Relaxed point defects in Pt3Pd2 (R-3m)

Each is one defect in a periodic cell, named by the atoms that it adds and removes. Nearby atoms may have rearranged, and its site needn't be the most stable one. Unless it was free, the lattice is the bulk crystal's, which may come from another functional.

One interstitial B atom (BPd24Pt36, net moment 4.1 μB), relaxed in r2SCAN with the lattice free:
61
Lattice="-8.3152 -4.8008 -0.0258 8.3157 -4.8016 0.0129 1.4123 0.8154 11.4742" pbc="T T T"
Pt -4.154 -2.401 -0.007
Pt 0.021 -7.997 2.282
Pt -4.147 -5.595 2.295
Pt -1.375 -5.607 2.298
Pt 1.399 -5.599 2.308
Pt 4.159 -5.589 2.303
Pt -5.526 -3.192 2.296
Pt -2.758 -3.209 2.29
Pt 0.009 -3.211 2.292
Pt 2.774 -3.192 2.311
Pt 5.541 -3.192 2.305
Pt -1.377 -0.797 2.266
Pt 1.402 -0.788 2.295
Pd -2.81 -1.624 4.541
Pd 0.067 -1.628 4.544
Pd -2.764 -6.385 4.582
Pd 0.02 -6.387 4.589
Pd 2.775 -6.396 4.597
Pd -6.9 -3.986 4.563
Pd -4.149 -4.005 4.584
Pd -1.371 -4.017 4.578
Pd 1.406 -4.006 4.595
Pd 4.153 -3.984 4.591
Pd 6.941 -3.933 4.557
Pd 2.796 -1.594 4.601
B -1.371 -0.794 5.724
Pd -5.517 -4.794 6.839
Pd -2.762 -4.803 6.847
Pd -1.371 -7.173 6.858
Pd 1.407 -7.185 6.852
Pd 0.022 -4.805 6.854
Pd 2.777 -4.795 6.86
Pd 5.507 -4.761 6.918
Pd -1.368 -2.456 6.905
Pd -4.158 -2.403 6.86
Pd 1.42 -2.405 6.871
Pd 4.168 -2.383 6.867
Pd 0.067 0.037 6.908
Pt 0.017 -7.981 9.146
Pt -4.141 -5.591 9.128
Pt -1.367 -5.583 9.137
Pt 1.405 -5.595 9.141
Pt -5.532 -3.196 9.127
Pt 4.171 -5.601 9.167
Pt -2.763 -3.193 9.154
Pt 0.032 -3.197 9.157
Pt 2.799 -3.198 9.15
Pt 5.565 -3.178 9.17
Pt -1.365 -0.79 9.183
Pt 1.414 -0.8 9.159
Pt -2.752 -6.373 11.449
Pt -4.132 -3.982 11.449
Pt 0.026 -6.385 11.456
Pt 2.803 -6.393 11.461
Pt -1.356 -3.989 11.454
Pt 1.422 -4.001 11.461
Pt 4.185 -3.984 11.467
Pt 6.952 -3.977 11.474
Pt 0.034 -1.597 11.461
Pt 2.801 -1.59 11.469
Pt 1.412 0.813 11.455
